Relaxed structures from a DFT study of these cases:
- an O vacancy with added S near the interface of amorphous Al2O3 on amorphous InGaZnO4
- an O vacancy near the interface of amorphous Al2O3 on amorphous InGaZnO4

They can include metastable forms and reference structures, such as a clean host or a free molecule. Learned potentials proposed many of the starting structures, and made any amorphous part.

A periodic cell (Al52Ga20In20O157SZn20, charge +2), relaxed in r2SCAN:
270
Lattice="11 0 0 0 11 0 0 0 25.6374" pbc="T T T"
O 0.327 9.612 0.031
Ga 8.513 3.906 0.17
S 10.053 8.474 0.227
O 7.287 9.512 0.419
In 2.697 3.961 0.489
Zn 6.827 0.346 0.651
Zn 3.557 0.515 0.684
O 5.962 7.168 0.739
O 1.663 7.657 0.911
O 9.184 5.498 1.029
Ga 5.804 5.232 1.13
In 3.828 7.53 1.051
O 5.829 3.2 1.17
In 0.207 6.153 1.234
O 3.96 5.415 1.296
O 0.252 0.807 1.501
Zn 0.026 2.812 1.528
O 9.086 2.82 1.538
O 3.349 9.735 1.533
O 2.959 2.169 1.587
Zn 1.482 9.477 1.842
O 5.571 0.371 2.195
O 0.974 4.357 2.174
In 7.922 8.862 2.231
Ga 5.83 2.124 2.613
O 8.637 10.738 2.696
O 6.452 5.494 2.934
Zn 8.511 5.614 2.897
Ga 10.367 0.232 2.99
O 9.19 7.498 3.056
O 4.389 7.706 3.123
Ga 2.858 1.985 3.406
O 0.367 9.643 3.429
In 4.425 9.884 3.382
Zn 8.858 2.809 3.46
O 0.942 6.698 3.462
O 7.137 2.064 3.912
O 4.57 2.684 3.872
O 6.506 9.267 3.853
O 2.942 0.269 4.012
Zn 4.96 4.675 4.04
Ga 1.291 4.804 3.953
Ga 10.666 7.931 4.059
Zn 2.848 7.119 4.208
O 10.106 1.465 4.314
O 9.289 4.488 4.285
O 1.671 2.931 4.396
In 6.06 7.24 4.426
In 7.653 0.059 4.55
O 3.133 5.206 4.493
Zn 1.651 10.143 4.956
O 3.021 8.795 5.114
O 7.796 6.877 5.424
Ga 5.612 2.353 5.539
Zn 0.041 2.699 5.603
O 6.095 4.152 5.603
O 0.768 4.84 5.801
O 10.748 8.062 5.847
O 8.911 10.134 5.899
O 6.314 0.713 5.979
In 8.293 4.924 6.034
O 4.96 6.755 6.138
In 2.687 3.957 6.309
O 4.004 2.233 6.538
O 0.977 10.64 6.723
Zn 0.313 6.41 6.786
In 8.734 8.19 6.821
In 3.854 8.227 7.006
Zn 2.685 0.811 7.12
O 9.619 2.492 7.058
In 9.943 0.376 7.21
O 1.374 2.46 7.153
Zn 5.591 5.312 7.382
O 4.12 10.3 7.419
O 9.497 6.183 7.475
O 1.818 7.511 7.617
O 7.407 4.42 7.845
Ga 0.865 9.103 7.792
O 6.962 8.789 7.86
In 6.285 10.803 7.862
O 3.885 4.447 7.954
O 8.282 0.363 8.529
Ga 4.266 2.679 8.495
O 10.142 8.922 8.469
O 5.956 1.893 8.586
In 7.989 2.549 8.577
In 0.195 3.061 8.771
O 3.215 1.146 9.089
Zn 8.532 5.5 9.07
O 4.174 8.25 9.141
O 10.798 0.978 9.259
O 5.865 6.03 9.267
O 1.881 9.666 9.327
Ga 3.79 10.127 9.34
Zn 2.209 7.528 9.623
O 9.436 3.804 9.663
In 6.276 8.061 9.68
Zn 1.509 0.47 9.961
O 1.629 3.879 10.003
O 5.556 10.452 9.978
Ga 9.962 7.943 10.085
O 8.289 7.081 10.213
O 4.476 3.357 10.353
Ga 4.656 5.228 10.366
O 0.43 6.914 10.383
In 9.238 0.22 10.509
Zn 5.88 1.482 10.561
O 7.828 1.793 10.7
O 3.146 6.324 10.799
Ga 2.811 2.958 11.166
O 9.719 9.367 11.277
O 2.04 1.353 11.555
In 1.185 5.312 11.605
In 9.122 3.055 11.729
O 3.408 9.339 11.735
O 5.394 5.884 12.02
Zn 7.487 6.377 11.991
Ga 4.211 7.473 11.953
O 5.918 8.415 11.962
Zn 5.085 10.318 12.216
O 5.116 1.243 12.289
O 10.962 3.644 12.3
O 10.043 1.012 12.403
O 8.111 4.673 12.471
O 2.795 4.135 12.557
Ga 0.839 1.242 12.907
Ga 9.813 8.941 13.084
O 8.316 7.785 13.247
Ga 2.307 9.144 13.239
Zn 4.329 4.822 13.423
O 0.561 8.292 13.358
O 3.236 7.385 13.477
O 0.577 5.615 13.627
Ga 5.954 2.017 13.679
O 7.826 2.209 13.74
Ga 6.697 8.47 13.782
O 1.502 10.764 13.8
O 5.877 3.821 14.03
O 6.3 10.232 14.023
Al 0.041 4.002 14.094
Al 7.726 4.098 14.092
O 0.691 2.327 14.354
O 9.539 10.029 14.542
Al 0.673 7.014 14.598
In 9.35 1.151 14.794
O 9.405 3.827 14.872
O 3.111 9.279 15.05
O 7.452 5.617 15.054
O 5.737 7.634 15.217
O 4.125 5.715 15.297
Al 3.644 7.546 15.281
O 5.363 1.47 15.381
Al 1.921 10.48 15.539
O 10.23 7.298 15.554
Al 6.235 10.954 15.639
O 3.061 3.395 15.738
O 1.982 6.802 15.718
Al 5.814 5.733 15.828
O 0.683 4.264 15.966
Al 2.456 5.058 16.015
Al 8.683 6.529 15.994
Al 9.842 9.033 16.015
Al 1.38 2.518 16.053
O 7.873 0.355 16.21
O 2.231 1.007 16.263
O 8.202 8.282 16.312
O 0.482 9.714 16.327
Al 4.607 2.798 16.363
O 10.517 1.922 16.564
Al 9.795 3.626 16.699
O 5.739 4.147 16.784
O 5.577 9.782 16.767
Al 6.537 8.241 16.911
O 8.075 2.879 17.244
O 8.965 5.22 17.181
O 3.977 7.707 17.23
O 6.661 6.413 17.384
Al 7.297 4.412 17.614
O 2.75 10.206 17.7
Al 7.918 1.213 17.756
O 2.511 5.227 17.787
Al 4.206 9.357 17.777
O 4.284 1.97 17.88
O 1.553 2.619 18.019
Al 1.012 9.62 18.034
Al 2.64 1.078 18.098
Al 2.745 6.897 18.244
O 10.335 3.577 18.538
O 1.396 7.974 18.516
O 10.219 9.127 18.523
O 6.495 0.586 18.618
Al 10.894 1.836 18.599
Al 1.213 4.321 18.664
O 6.797 8.533 18.688
O 0.883 0.251 18.794
O 9.327 0.878 18.763
O 0.189 5.757 19.02
Al 7.277 6.832 19.129
O 7.546 4.772 19.345
Al 9.507 5.087 19.314
Al 10.748 7.479 19.277
Al 5.113 1.556 19.409
O 9.004 6.874 19.359
O 4.608 9.405 19.561
Al 9.528 10.347 19.607
Al 6.431 10.023 19.722
O 3.544 6.751 19.828
O 3.369 0.923 19.868
O 2.045 4.212 20.296
O 6.023 6.423 20.331
O 0.506 1.973 20.437
O 6.004 2.857 20.381
O 8.036 10.229 20.461
Al 4.91 7.807 20.583
Al 1.035 0.252 20.663
Al 6.206 4.674 20.762
O 2.119 9.786 20.8
O 5.618 0.392 20.872
Al 3.798 10.489 20.899
Al 3.057 5.498 20.973
O 0.169 7.547 21
O 10.51 10.408 21.023
O 9.758 4.827 21.11
O 6.253 8.806 21.382
Al 1.412 3.03 21.459
O 4.466 4.625 21.643
Al 6.592 1.725 21.69
Al 1.767 8.181 21.668
Al 0.171 5.868 21.881
O 3.727 8.261 21.887
Al 7.652 9.596 22.048
O 1.969 6.343 22.059
O 8.29 2.228 22.211
Al 8.84 3.957 22.342
O 7.245 4.795 22.294
O 1.062 0.472 22.5
O 2.776 2.441 22.51
O 0.62 4.083 22.594
O 3.908 10.906 22.728
Al 10.713 10.225 22.78
Al 4.212 3.389 22.892
O 9.147 9.117 22.87
O 7.14 0.096 23.026
O 5.666 2.372 23.073
O 0.918 8.842 23.239
Al 2.522 0.837 23.301
O 10.353 6.256 23.398
Al 4.413 7.96 23.445
Al 8.452 1.253 23.738
Al 6.777 5.734 23.724
O 5.275 6.511 23.669
Al 5.411 10.878 23.67
Al 9.433 7.628 23.764
O 9.995 0.428 24.101
O 9.36 3.833 24.096
O 5.6 9.159 24.063
O 7.78 7.166 24.191
Al 0.155 4.113 24.26
O 4.174 3.536 24.653
O 3.23 8.147 24.682
O 2.087 0.418 24.941
Al 1.55 8.456 24.854
Al 5.775 2.65 25.008
O 5.147 0.842 25.136
O 7.529 1.89 25.112
O 6.83 4.61 25.138
Al 6.632 8.187 25.118
O 0.513 2.615 25.201
Al 0.37 0.82 25.323
O 1.176 5.153 25.25

A periodic cell (Al52Ga20In20O157SZn20), relaxed in r2SCAN:
270
Lattice="11 0 0 0 11 0 0 0 25.6374" pbc="T T T"
Ga 8.408 3.709 0.182
S 9.953 8.171 0.223
In 2.652 3.893 0.432
O 7.266 9.532 0.419
Zn 3.543 0.567 0.63
O 5.854 7.118 0.623
Zn 6.886 0.38 0.677
In 3.734 7.501 1.038
O 1.611 7.746 1.025
Ga 5.758 5.231 1.094
O 9.152 5.224 1.072
O 5.889 3.216 1.167
In 0.145 6.168 1.159
O 3.909 5.37 1.297
O 3.462 9.809 1.494
O 3.131 2.233 1.639
O 8.922 2.627 1.644
Zn 10.849 2.928 1.603
O 0.385 0.996 1.681
Zn 1.509 9.651 1.766
In 8.249 8.831 2.075
O 0.902 4.435 2.201
O 5.781 0.4 2.311
Ga 5.876 2.179 2.632
O 8.768 10.723 2.708
O 6.465 5.506 2.916
Zn 8.551 5.544 2.898
Ga 10.461 0.291 3.076
O 4.409 7.71 3.095
O 9.289 7.423 3.158
In 4.524 9.887 3.295
Ga 2.903 2.005 3.416
O 0.454 9.68 3.463
Zn 8.879 2.757 3.561
O 1.063 6.738 3.602
O 6.612 9.187 3.698
O 4.616 2.717 3.903
Ga 1.361 4.86 3.942
O 3.066 0.293 4.023
O 7.141 2.086 4.004
Zn 5.01 4.692 4.049
Ga 10.775 7.968 4.094
Zn 2.915 7.155 4.221
O 9.323 4.446 4.344
O 1.714 2.969 4.385
In 6.124 7.246 4.364
In 7.569 10.979 4.43
O 10.138 1.413 4.516
O 3.2 5.218 4.535
Zn 1.764 10.182 4.933
O 3.092 8.82 5.144
Ga 5.671 2.339 5.524
O 7.797 6.861 5.48
Zn 0.072 2.865 5.588
O 6.134 4.157 5.642
O 0.814 4.854 5.814
O 8.847 10.109 5.841
O 6.289 0.647 5.934
O 10.789 8.115 5.908
In 8.31 4.917 6.069
O 5.019 6.793 6.123
In 2.748 3.972 6.3
O 4.054 2.248 6.554
O 0.981 10.675 6.682
Zn 0.342 6.417 6.788
In 8.749 8.2 6.817
In 9.939 0.488 6.937
In 3.882 8.233 7.008
Zn 2.701 0.837 7.102
O 1.417 2.488 7.143
O 9.646 2.61 7.058
Zn 5.618 5.341 7.361
O 4.149 10.319 7.418
O 9.535 6.179 7.498
O 1.835 7.527 7.624
Ga 0.832 9.113 7.715
In 6.327 10.807 7.832
O 7.418 4.435 7.893
O 7.002 8.807 7.906
O 3.92 4.464 7.982
O 8.352 0.407 8.406
Ga 4.304 2.682 8.487
O 10.144 8.909 8.483
O 5.989 1.885 8.584
In 8.02 2.558 8.573
In 0.215 3.069 8.748
O 3.235 1.161 9.093
Zn 8.57 5.495 9.087
O 10.838 1.005 9.21
O 4.182 8.272 9.152
O 5.858 6.056 9.26
O 1.883 9.68 9.281
Ga 3.799 10.154 9.302
Zn 2.197 7.573 9.62
O 9.463 3.797 9.687
In 6.278 8.071 9.693
Zn 1.519 0.475 9.939
O 1.645 3.866 10.008
O 5.561 10.46 9.986
Ga 9.968 7.92 10.069
O 8.294 7.063 10.233
Ga 4.636 5.233 10.32
In 9.3 0.191 10.389
O 4.495 3.356 10.356
O 0.438 6.907 10.404
Zn 5.911 1.461 10.554
O 7.864 1.733 10.67
O 3.134 6.33 10.783
Ga 2.83 2.935 11.158
O 9.715 9.358 11.25
O 2.056 1.33 11.56
In 1.191 5.291 11.597
In 9.139 3.002 11.72
O 3.378 9.328 11.753
Ga 4.191 7.468 11.944
O 5.386 5.882 12
Zn 7.479 6.339 11.982
O 5.892 8.422 11.963
Zn 5.061 10.316 12.18
O 5.117 1.239 12.279
O 10.966 3.625 12.302
O 10.061 0.986 12.37
O 8.112 4.631 12.45
O 2.802 4.118 12.551
Ga 0.843 1.222 12.907
Ga 9.795 8.935 13.048
O 8.296 7.779 13.227
Ga 2.289 9.133 13.258
Zn 4.339 4.817 13.399
O 0.539 8.279 13.364
O 3.228 7.366 13.478
O 0.572 5.594 13.623
Ga 5.945 1.996 13.683
O 7.818 2.179 13.738
Ga 6.678 8.468 13.766
O 1.484 10.749 13.834
O 5.878 3.804 14.013
O 6.288 10.229 14.028
Al 0.04 3.979 14.091
Al 7.724 4.075 14.075
O 0.708 2.317 14.353
O 9.525 10.017 14.509
Al 0.654 6.991 14.593
In 9.339 1.132 14.797
O 9.399 3.797 14.862
O 7.441 5.604 15.024
O 3.08 9.251 15.063
O 5.724 7.625 15.204
O 4.119 5.696 15.293
Al 3.63 7.524 15.283
O 5.355 1.46 15.39
O 10.204 7.272 15.542
Al 1.9 10.451 15.583
Al 6.222 10.94 15.647
O 1.967 6.777 15.706
O 3.05 3.376 15.754
Al 5.809 5.719 15.817
O 0.672 4.245 15.976
Al 2.45 5.042 16.017
Al 8.652 6.512 15.999
Al 9.821 9.015 15.966
Al 1.367 2.497 16.065
O 7.866 0.32 16.218
O 2.215 0.989 16.286
O 8.19 8.278 16.297
Al 4.589 2.773 16.387
O 0.432 9.703 16.36
O 10.503 1.896 16.55
Al 9.776 3.592 16.697
O 5.728 4.131 16.776
O 5.54 9.767 16.758
Al 6.523 8.241 16.901
O 8.057 2.832 17.235
O 8.931 5.179 17.155
O 3.963 7.685 17.231
O 6.66 6.413 17.353
Al 7.285 4.365 17.608
O 2.717 10.17 17.689
Al 7.909 1.169 17.775
O 2.506 5.218 17.788
Al 4.187 9.335 17.796
O 4.264 1.942 17.899
O 1.532 2.608 18.033
Al 2.615 1.048 18.131
Al 0.976 9.605 18.079
Al 2.733 6.888 18.26
O 10.303 3.548 18.533
O 1.372 7.948 18.502
O 6.479 0.544 18.618
Al 10.884 1.82 18.643
Al 1.171 4.327 18.635
O 10.222 9.127 18.622
O 6.798 8.534 18.669
O 0.877 0.246 18.826
O 9.32 0.856 18.785
O 0.126 5.752 18.919
Al 7.251 6.832 19.112
O 7.521 4.745 19.323
Al 9.476 5.069 19.31
O 8.972 6.854 19.347
Al 10.723 7.457 19.282
Al 5.093 1.502 19.43
O 4.591 9.368 19.567
Al 9.524 10.35 19.687
Al 6.418 9.988 19.756
O 3.361 0.853 19.874
O 3.508 6.764 19.851
O 1.938 4.276 20.287
O 5.989 6.408 20.28
O 5.992 2.817 20.358
O 0.486 1.964 20.461
O 8.019 10.218 20.497
Al 4.891 7.786 20.627
Al 1.019 0.245 20.732
Al 6.166 4.649 20.719
O 2.06 9.755 20.796
O 5.607 0.356 20.879
Al 3.012 5.506 20.978
O 0.151 7.483 20.997
Al 3.761 10.408 20.953
O 9.746 4.792 21.089
O 10.482 10.445 21.116
O 6.255 8.78 21.37
Al 1.363 3.07 21.453
O 4.44 4.606 21.538
Al 6.57 1.697 21.698
Al 1.703 8.181 21.728
Al 0.147 5.841 21.919
O 3.705 8.344 21.895
O 1.959 6.345 22.098
Al 7.64 9.57 22.09
O 8.267 2.206 22.173
O 7.187 4.785 22.239
Al 8.778 3.955 22.324
O 2.809 2.517 22.353
O 1.119 0.46 22.558
O 0.586 4.071 22.634
O 3.905 10.945 22.76
Al 4.219 3.438 22.854
O 9.113 9.075 22.918
Al 10.701 10.232 22.891
O 7.117 0.083 23.055
O 5.653 2.397 23.053
Al 2.578 1 23.263
O 0.85 8.823 23.25
O 10.257 6.187 23.395
O 5.107 6.415 23.478
Al 4.298 7.912 23.485
Al 8.488 1.269 23.724
Al 6.645 5.714 23.668
Al 5.397 10.846 23.724
Al 9.325 7.556 23.819
O 10.005 0.449 24.114
O 9.252 3.815 24.06
O 7.612 7.16 24.07
O 5.51 9.114 24.087
Al 0.028 4.156 24.286
O 4.173 3.58 24.61
O 3.082 8.079 24.68
O 2.303 1.259 24.925
Al 5.767 2.696 24.977
Al 1.414 8.595 24.95
O 7.552 1.942 25.087
O 6.742 4.576 25.067
Al 6.614 8.207 25.135
O 5.221 0.858 25.168
O 1.159 5.141 25.231
O 0.237 2.695 25.314
Al 0.551 0.903 25.42
O 1.04 10.181 25.579

A periodic cell (Al52Ga20In20O157SZn20, charge +1, net moment 1 μB), relaxed in r2SCAN:
270
Lattice="11 0 0 0 11 0 0 0 25.6374" pbc="T T T"
Ga 8.498 3.91 0.155
S 10.04 8.522 0.201
In 2.677 3.954 0.489
O 7.27 9.502 0.454
Zn 6.84 0.35 0.665
Zn 3.572 0.514 0.694
O 5.9 7.133 0.666
O 1.63 7.659 0.896
O 9.163 5.505 0.998
O 5.816 3.197 1.148
Ga 5.78 5.22 1.112
In 3.799 7.522 1.057
In 0.179 6.155 1.24
O 3.933 5.402 1.303
O 0.242 0.8 1.497
Zn 0.016 2.804 1.526
O 9.076 2.823 1.52
O 3.335 9.728 1.528
O 2.949 2.167 1.585
Zn 1.468 9.482 1.834
O 5.535 0.386 2.166
O 0.958 4.356 2.169
In 7.915 8.862 2.284
Ga 5.811 2.132 2.601
O 8.622 10.756 2.687
O 6.448 5.489 2.9
Zn 8.494 5.625 2.879
Ga 10.357 0.234 2.993
O 9.249 7.486 3.009
O 4.39 7.71 3.115
Ga 2.851 1.993 3.407
Zn 8.848 2.822 3.446
O 0.362 9.649 3.427
In 4.415 9.89 3.387
O 0.962 6.699 3.461
O 7.123 2.076 3.893
O 4.562 2.7 3.866
O 6.49 9.305 3.888
O 2.937 0.281 4.021
Zn 4.956 4.696 4.02
Ga 1.287 4.808 3.951
Ga 10.684 7.927 4.065
Zn 2.852 7.123 4.208
O 10.089 1.476 4.31
O 9.292 4.498 4.264
O 1.662 2.938 4.393
In 6.061 7.254 4.428
O 3.132 5.21 4.502
In 7.661 0.084 4.563
Zn 1.644 10.149 4.955
O 3.015 8.8 5.117
O 7.824 6.899 5.392
Ga 5.624 2.384 5.529
Zn 0.04 2.707 5.599
O 6.099 4.183 5.586
O 0.761 4.843 5.803
O 10.768 8.073 5.855
O 8.924 10.142 5.899
O 6.375 0.782 6.019
In 8.298 4.942 6.016
O 4.974 6.768 6.149
In 2.691 3.976 6.315
O 4.018 2.255 6.539
O 0.985 10.652 6.73
Zn 0.318 6.411 6.793
In 8.741 8.202 6.815
In 3.857 8.239 7.002
Zn 2.693 0.826 7.103
O 9.631 2.501 7.068
In 9.95 0.383 7.218
O 1.385 2.47 7.152
Zn 5.598 5.318 7.375
O 4.138 10.316 7.412
O 9.495 6.198 7.475
O 1.824 7.51 7.627
O 7.409 4.425 7.829
Ga 0.867 9.103 7.78
O 6.97 8.803 7.862
In 6.295 10.816 7.868
O 3.893 4.46 7.974
O 8.289 0.371 8.544
Ga 4.271 2.685 8.495
O 10.149 8.932 8.477
O 5.959 1.903 8.611
In 7.99 2.556 8.568
In 0.193 3.076 8.761
O 3.215 1.156 9.086
Zn 8.521 5.512 9.059
O 4.181 8.264 9.143
O 10.795 1 9.286
O 5.879 6.033 9.269
O 1.889 9.673 9.322
Ga 3.794 10.144 9.324
Zn 2.212 7.547 9.627
O 9.43 3.82 9.661
In 6.281 8.067 9.673
Zn 1.511 0.478 9.951
O 1.625 3.886 10.007
O 5.549 10.466 9.997
Ga 9.964 7.951 10.087
O 8.292 7.087 10.221
Ga 4.652 5.233 10.348
O 4.474 3.361 10.364
O 0.437 6.931 10.404
In 9.236 0.226 10.523
Zn 5.879 1.503 10.574
O 7.831 1.8 10.716
O 3.147 6.33 10.796
Ga 2.806 2.962 11.165
O 9.726 9.372 11.292
O 2.039 1.354 11.556
In 1.19 5.322 11.604
In 9.127 3.077 11.712
O 3.405 9.331 11.747
O 5.392 5.884 12.015
Zn 7.48 6.374 11.979
Ga 4.212 7.474 11.952
O 5.918 8.416 11.971
Zn 5.089 10.32 12.188
O 5.107 1.245 12.299
O 10.959 3.657 12.299
O 10.039 1.02 12.454
O 8.103 4.674 12.477
O 2.79 4.136 12.561
Ga 0.848 1.243 12.915
Ga 9.814 8.929 13.092
Ga 2.308 9.138 13.245
O 8.317 7.772 13.257
Zn 4.33 4.826 13.409
O 0.565 8.289 13.375
O 3.239 7.374 13.482
O 0.595 5.614 13.64
Ga 5.944 2.02 13.686
O 7.81 2.211 13.759
Ga 6.697 8.469 13.776
O 1.506 10.762 13.806
O 5.87 3.826 14.042
O 6.31 10.232 14.023
Al 0.05 4.002 14.09
Al 7.727 4.09 14.094
O 0.738 2.351 14.346
Al 0.68 7.012 14.612
O 9.54 10.011 14.553
In 9.343 1.134 14.77
O 9.415 3.827 14.866
O 7.456 5.605 15.061
O 3.116 9.273 15.054
O 5.739 7.626 15.214
O 4.125 5.709 15.302
Al 3.651 7.539 15.281
O 5.36 1.463 15.389
Al 1.927 10.476 15.54
O 10.237 7.289 15.57
Al 6.238 10.949 15.635
O 3.065 3.392 15.747
O 1.989 6.802 15.733
Al 5.815 5.719 15.823
O 0.685 4.263 15.985
Al 2.462 5.054 16.018
Al 8.687 6.521 15.994
Al 9.846 9.026 16.03
Al 1.387 2.515 16.05
O 7.875 0.346 16.207
O 2.237 1.003 16.265
O 8.204 8.271 16.315
O 0.49 9.708 16.326
Al 4.609 2.792 16.368
O 10.522 1.914 16.546
Al 9.801 3.618 16.689
O 5.739 4.139 16.788
O 5.579 9.775 16.761
Al 6.536 8.231 16.903
O 8.077 2.872 17.235
O 8.966 5.211 17.18
O 3.985 7.701 17.232
O 6.659 6.404 17.381
Al 7.3 4.404 17.608
Al 7.919 1.207 17.749
O 2.755 10.201 17.699
O 2.523 5.22 17.791
Al 4.212 9.352 17.774
O 4.284 1.965 17.884
O 1.554 2.612 18.019
Al 1.019 9.617 18.031
Al 2.643 1.073 18.099
Al 2.747 6.894 18.239
O 10.334 3.565 18.531
O 1.396 7.97 18.506
O 10.215 9.122 18.505
O 6.496 0.578 18.609
Al 10.896 1.829 18.594
Al 1.206 4.318 18.647
O 6.799 8.527 18.68
O 0.884 0.246 18.788
O 9.33 0.871 18.752
O 0.178 5.755 18.975
Al 7.274 6.826 19.122
O 7.547 4.766 19.338
Al 9.504 5.081 19.3
Al 10.747 7.47 19.26
Al 5.115 1.545 19.409
O 9.001 6.871 19.355
O 4.61 9.398 19.555
Al 9.53 10.341 19.598
Al 6.432 10.014 19.716
O 3.535 6.755 19.83
O 3.368 0.912 19.867
O 2.017 4.22 20.29
O 6.016 6.414 20.315
O 0.503 1.966 20.433
O 6.012 2.846 20.368
O 8.038 10.227 20.451
Al 4.91 7.8 20.584
Al 1.039 0.247 20.658
Al 6.201 4.665 20.752
O 2.115 9.777 20.781
O 5.619 0.384 20.864
Al 3.796 10.472 20.9
Al 3.049 5.492 20.965
O 0.179 7.53 20.979
O 10.514 10.4 21.012
O 9.768 4.816 21.094
O 6.258 8.8 21.366
Al 1.401 3.03 21.454
O 4.455 4.6 21.605
Al 6.589 1.72 21.688
Al 1.768 8.176 21.658
Al 0.169 5.865 21.884
O 3.727 8.281 21.879
Al 7.65 9.595 22.04
O 1.973 6.34 22.062
O 8.289 2.222 22.199
Al 8.84 3.955 22.329
O 7.25 4.795 22.273
O 1.069 0.461 22.492
O 2.77 2.44 22.494
O 0.617 4.082 22.596
O 3.91 10.906 22.721
Al 10.713 10.22 22.772
Al 4.205 3.391 22.883
O 9.144 9.113 22.851
O 7.132 0.091 23.017
O 5.665 2.386 23.059
O 0.918 8.835 23.219
Al 2.526 0.84 23.298
O 10.327 6.266 23.377
Al 4.404 7.935 23.439
O 5.242 6.464 23.558
Al 8.451 1.253 23.731
Al 6.76 5.733 23.702
Al 5.407 10.856 23.673
Al 9.412 7.633 23.766
O 9.993 0.425 24.082
O 9.356 3.824 24.08
O 5.595 9.136 24.056
O 7.753 7.172 24.179
Al 0.148 4.089 24.263
O 4.156 3.53 24.641
O 3.215 8.12 24.669
Al 1.537 8.443 24.84
O 2.099 0.427 24.937
Al 5.769 2.648 24.993
O 5.148 0.838 25.119
O 7.525 1.884 25.1
O 6.813 4.596 25.104
Al 6.633 8.197 25.136
O 0.508 2.596 25.194
O 1.149 5.147 25.248
Al 0.375 0.797 25.322
O 0.34 9.64 25.627
